Relaxed structures from a DFT study of gaseous AlMe(iPr); name: isopropyl(methyl)aluminium

They can include metastable forms and fragments. An ion may have rearranged or come apart. Learned potentials proposed many of the starting structures.

The neutral form of AlMe(iPr) (1 Al, 4 C and 10 H atoms, doublet), relaxed in ωB97X-D3(BJ):
15
pbc="F F F"
Al -0.3 -1.38 -0.678
C 1.095 -1.315 -2.069
H 0.919 -0.439 -2.721
H 2.089 -1.176 -1.607
H 1.135 -2.205 -2.715
C 0.152 1.357 0.133
C -0.162 -0.012 0.759
C -1.349 0.064 1.725
H 0.333 2.125 0.907
H 1.045 1.327 -0.513
H -0.687 1.723 -0.485
H 0.733 -0.333 1.332
H -1.178 0.807 2.525
H -2.274 0.361 1.2
H -1.551 -0.905 2.208

The cation of AlMe(iPr) (1 Al, 4 C and 10 H atoms, charge +1, singlet), relaxed in ωB97X-D3(BJ):
15
pbc="F F F"
Al -0.052 -0.192 -1.118
C -0.442 -1.051 -2.775
H 0.105 -0.569 -3.602
H -0.149 -2.114 -2.74
H -1.522 -0.998 -2.996
C 1.258 -0.25 1.431
C 0.329 0.643 0.58
C -0.975 1.015 1.316
H 1.5 0.27 2.371
H 0.776 -1.203 1.705
H 2.212 -0.477 0.93
H 0.871 1.576 0.326
H -0.727 1.532 2.257
H -1.618 1.694 0.733
H -1.566 0.124 1.584

The anion of AlMe(iPr) (1 Al, 4 C and 10 H atoms, charge -1, singlet), relaxed in ωB97X-D3(BJ):
15
pbc="F F F"
Al -0.653 -1.402 -0.856
C 1.102 -1.266 -1.906
H 1.056 -0.359 -2.546
H 1.994 -1.156 -1.255
H 1.274 -2.122 -2.585
C 0.111 1.334 0.042
C -0.2 -0.045 0.635
C -1.269 0.064 1.724
H 0.34 2.1 0.814
H 0.97 1.298 -0.65
H -0.75 1.725 -0.536
H 0.733 -0.439 1.095
H -0.999 0.773 2.538
H -2.23 0.413 1.298
H -1.479 -0.916 2.189
